Relaxed structures: Pm-3m Ti3AlN(100) on Pm-3m SrHg(110)

4 cells of Ti3AlN(100) on 3 of SrHg(110), with [011] along [1-10]; the film is strained by +1.9% and −3.9% in the plane and +1.4% along its normal. The learned potential PET-MAD placed the film on the substrate, for up to three pairs of terminations. DFT then relaxed up to 6 Å on each side of the interface, with the rest of the substrate held and the rest of the film rigid, and the same atoms of each slab alone.

The interface (12 Al, 15 Hg, 12 N, 15 Sr and 36 Ti atoms), relaxed in r2SCAN+rVV10:
90
Lattice="0 5.5842 0 -11.8459 0 0 0 0 38.4" pbc="T T F"
Sr -7.901 5.582 7.021
Sr -3.952 5.582 7.021
Sr -0.003 5.582 7.021
Hg -9.88 2.789 7.197
Hg -5.931 2.789 7.197
Hg -1.982 2.789 7.197
Hg -9.873 0.002 9.789
Hg -5.924 0.002 9.789
Hg -1.975 0.002 9.789
Sr -7.897 2.791 9.88
Sr -3.949 2.791 9.88
Sr 0 2.791 9.88
Sr -7.897 0 12.634
Sr -3.949 0 12.634
Sr 0 0 12.634
Hg -9.872 2.792 12.634
Hg -5.923 2.792 12.634
Hg -1.974 2.792 12.634
Hg -1.994 0.048 15.325
Hg -5.91 5.509 15.335
Hg -9.865 5.578 15.299
Sr -11.834 2.735 15.44
Sr -7.909 2.823 15.443
Sr -3.941 2.79 15.471
Sr -7.885 0.132 18.027
Sr -0.013 5.409 18
Sr -3.955 0.013 18.073
Hg -1.88 2.685 18.448
Hg -5.975 2.881 18.384
Hg -9.927 2.761 18.709
Ti -11.425 1.435 20.931
Ti -5.628 1.449 20.866
Al -2.524 1.359 20.919
Ti -8.57 4.132 20.934
Ti -2.476 4.123 20.881
Al -5.588 4.214 20.891
Al -8.556 1.371 21.019
Al -11.427 4.195 21.029
N -5.537 1.389 22.914
Ti -4.065 2.786 22.924
N -2.588 4.18 22.922
Ti -4.063 5.578 22.93
N -11.469 1.387 22.958
Ti -9.986 2.786 23.049
Ti -7.015 2.783 22.981
Ti -1.111 2.784 22.998
N -8.5 4.181 22.958
Ti -7.016 5.577 22.995
Ti -1.105 5.574 23.012
Ti -9.984 5.578 23.063
Ti -11.501 1.392 25.042
Al -8.489 1.387 25.045
Ti -5.505 1.391 25.018
Al -2.595 1.386 25.023
Al -11.477 4.182 25.048
Ti -8.459 4.177 25.04
Al -5.532 4.183 25.02
Ti -2.631 4.178 25.021
N -11.465 1.389 27.107
N -5.542 1.389 27.107
Ti -9.984 2.784 27.117
Ti -7.024 2.784 27.119
Ti -4.061 2.784 27.117
Ti -1.101 2.784 27.119
N -8.504 4.181 27.107
N -2.58 4.181 27.107
Ti -9.985 5.577 27.119
Ti -7.023 5.576 27.117
Ti -4.062 5.577 27.119
Ti -1.1 5.576 27.117
Ti -11.463 1.388 29.187
Al -8.5 1.388 29.195
Ti -5.54 1.388 29.187
Al -2.577 1.388 29.195
Al -11.461 4.18 29.195
Ti -8.502 4.18 29.187
Al -5.539 4.18 29.195
Ti -2.579 4.18 29.187
Ti -9.984 2.784 31.079
Ti -7.019 2.783 31.077
Ti -4.061 2.784 31.079
Ti -1.096 2.783 31.077
Ti -9.981 5.575 31.077
Ti -7.022 5.576 31.079
Ti -4.058 5.575 31.077
Ti -1.099 5.576 31.079
N -11.462 1.386 31.413
N -5.539 1.386 31.413
N -8.501 4.178 31.413
N -2.578 4.178 31.413

The strained slab of Pm-3m Ti3AlN(100) alone (12 Al, 12 N and 36 Ti atoms), relaxed in r2SCAN+rVV10:
60
Lattice="0 5.5842 0 -11.8459 0 0 0 0 24" pbc="T T F"
Ti -11.466 1.384 6.764
Al -8.504 1.384 6.787
Ti -5.543 1.384 6.764
Al -2.581 1.384 6.787
Al -11.466 4.176 6.787
Ti -8.504 4.176 6.764
Al -5.543 4.176 6.787
Ti -2.581 4.176 6.764
N -11.466 1.384 8.777
N -5.543 1.384 8.777
Ti -9.985 2.78 8.833
Ti -7.024 2.78 8.833
Ti -4.062 2.78 8.833
Ti -1.101 2.78 8.833
N -8.505 4.176 8.777
N -2.582 4.176 8.777
Ti -9.985 5.573 8.833
Ti -7.024 5.573 8.833
Ti -4.062 5.573 8.833
Ti -1.101 5.573 8.833
Ti -11.466 1.384 10.858
Al -8.505 1.384 10.866
Ti -5.543 1.384 10.858
Al -2.582 1.384 10.866
Al -11.466 4.176 10.866
Ti -8.505 4.176 10.858
Al -5.543 4.176 10.866
Ti -2.582 4.176 10.858
N -11.465 1.385 12.932
N -5.543 1.385 12.932
Ti -9.985 2.78 12.941
Ti -7.024 2.78 12.944
Ti -4.062 2.78 12.941
Ti -1.101 2.78 12.944
N -8.504 4.177 12.932
N -2.581 4.177 12.932
Ti -9.986 5.572 12.944
Ti -7.023 5.572 12.941
Ti -4.063 5.572 12.944
Ti -1.1 5.572 12.941
Ti -11.464 1.384 15.011
Al -8.501 1.384 15.02
Ti -5.541 1.384 15.011
Al -2.578 1.384 15.02
Al -11.462 4.176 15.02
Ti -8.502 4.176 15.011
Al -5.539 4.176 15.02
Ti -2.579 4.176 15.011
Ti -9.984 2.78 16.904
Ti -7.02 2.778 16.902
Ti -4.061 2.78 16.904
Ti -1.097 2.778 16.902
Ti -9.981 5.571 16.902
Ti -7.023 5.572 16.904
Ti -4.058 5.571 16.902
Ti -1.1 5.572 16.904
N -11.463 1.382 17.238
N -5.54 1.382 17.238
N -8.501 4.174 17.238
N -2.578 4.174 17.238

The interface (12 Al, 15 Hg, 12 N, 15 Sr and 36 Ti atoms), relaxed in r2SCAN+rVV10:
90
Lattice="0 5.5842 0 -11.8459 0 0 0 0 38.4" pbc="T T F"
Sr -7.901 5.582 7.062
Sr -3.952 5.582 7.062
Sr -0.003 5.582 7.062
Hg -9.88 2.789 7.238
Hg -5.931 2.789 7.238
Hg -1.982 2.789 7.238
Hg -9.873 0.002 9.83
Hg -5.924 0.002 9.83
Hg -1.975 0.002 9.83
Sr -7.897 2.791 9.922
Sr -3.949 2.791 9.922
Sr 0 2.791 9.922
Sr -7.897 0 12.676
Sr -3.949 0 12.676
Sr 0 0 12.676
Hg -9.872 2.792 12.676
Hg -5.923 2.792 12.676
Hg -1.974 2.792 12.676
Hg -9.833 0.003 15.431
Hg -2.041 5.582 15.371
Hg -5.976 0 15.453
Sr -7.912 2.791 15.53
Sr -3.99 2.791 15.464
Sr -0.002 2.789 15.469
Sr -0.098 5.577 17.994
Sr -3.898 0.001 18.202
Hg -5.856 2.794 18.328
Hg -2.075 2.796 18.303
Sr -8.091 5.574 18.317
Hg -9.937 2.769 18.398
N -9.169 5.567 20.846
N -3.357 5.567 20.763
Ti -10.688 1.365 20.905
Ti -1.89 1.428 20.905
Ti -10.623 4.107 20.907
Ti -1.825 4.2 20.891
N -6.317 2.772 21.004
N -0.334 2.776 20.985
Ti -4.801 4.132 21.132
Ti -4.85 1.355 21.156
Ti -7.775 1.415 21.345
Ti -7.731 4.184 21.345
Al -3.279 2.773 23.013
Ti -3.198 5.566 23.021
Al -0.387 5.569 22.999
Al -9.322 2.778 23.088
Ti -0.377 2.776 23.084
Ti -9.461 5.566 23.069
Al -6.241 5.566 23.119
Ti -6.167 2.775 23.157
Ti -7.834 1.429 25.083
Ti -7.74 4.227 25.082
N -9.267 5.563 25.142
N -3.324 5.565 25.122
Ti -10.811 1.306 25.178
Ti -4.837 1.319 25.16
Ti -1.905 1.435 25.168
N -6.298 2.771 25.192
N -0.383 2.773 25.155
Ti -10.707 4.114 25.183
Ti -4.734 4.1 25.153
Ti -1.796 4.24 25.165
Al -9.263 2.767 27.211
Ti -6.3 2.768 27.232
Al -3.34 2.767 27.211
Ti -0.377 2.768 27.232
Ti -9.261 5.56 27.232
Al -6.301 5.559 27.211
Ti -3.338 5.56 27.232
Al -0.378 5.559 27.211
Ti -10.745 1.375 29.3
Ti -7.786 1.372 29.297
Ti -4.822 1.375 29.3
Ti -1.863 1.372 29.297
N -6.305 2.767 29.303
N -0.382 2.767 29.303
Ti -10.748 4.165 29.297
Ti -7.784 4.167 29.3
Ti -4.825 4.165 29.297
Ti -1.861 4.167 29.3
N -9.266 5.559 29.303
N -3.343 5.559 29.303
Al -9.264 2.771 31.285
Ti -6.301 2.772 31.336
Al -3.341 2.771 31.285
Ti -0.378 2.772 31.336
Ti -9.262 5.565 31.336
Al -6.302 5.563 31.285
Ti -3.339 5.565 31.336
Al -0.379 5.563 31.285

The strained slab of Pm-3m Ti3AlN(100) alone (12 Al, 12 N and 36 Ti atoms), relaxed in r2SCAN+rVV10:
60
Lattice="0 5.5842 0 -11.8459 0 0 0 0 24" pbc="T T F"
N -6.316 2.769 6.752
N -0.393 2.769 6.755
N -9.278 5.562 6.754
N -3.355 5.562 6.753
Ti -10.76 1.372 7.064
Ti -7.799 1.375 7.063
Ti -4.837 1.373 7.061
Ti -1.876 1.375 7.065
Ti -10.758 4.165 7.065
Ti -7.796 4.167 7.062
Ti -4.835 4.165 7.062
Ti -1.873 4.167 7.063
Al -9.277 2.77 8.959
Ti -6.315 2.77 8.981
Al -3.355 2.77 8.959
Ti -0.393 2.769 8.982
Ti -9.277 5.562 8.981
Al -6.317 5.562 8.958
Ti -3.359 5.562 8.981
Al -0.394 5.562 8.96
Ti -10.763 1.367 11.057
Ti -7.801 1.379 11.056
Ti -4.84 1.368 11.058
Ti -1.878 1.379 11.056
N -6.316 2.77 11.052
N -0.393 2.77 11.052
Ti -10.753 4.159 11.056
Ti -7.792 4.171 11.057
Ti -4.83 4.16 11.057
Ti -1.87 4.171 11.057
N -9.277 5.562 11.052
N -3.354 5.562 11.052
Al -9.278 2.769 13.113
Ti -6.315 2.77 13.133
Al -3.355 2.769 13.113
Ti -0.392 2.77 13.133
Ti -9.276 5.562 13.133
Al -6.316 5.561 13.113
Ti -3.353 5.562 13.133
Al -0.393 5.561 13.113
Ti -10.76 1.377 15.201
Ti -7.801 1.374 15.199
Ti -4.837 1.377 15.201
Ti -1.878 1.374 15.199
N -6.32 2.769 15.204
N -0.397 2.769 15.204
Ti -10.763 4.167 15.199
Ti -7.799 4.169 15.201
Ti -4.84 4.167 15.199
Ti -1.876 4.169 15.201
N -9.281 5.561 15.204
N -3.358 5.561 15.204
Al -9.278 2.773 17.187
Ti -6.316 2.775 17.237
Al -3.355 2.773 17.187
Ti -0.393 2.775 17.237
Ti -9.277 5.567 17.237
Al -6.317 5.565 17.187
Ti -3.354 5.567 17.237
Al -0.394 5.565 17.187
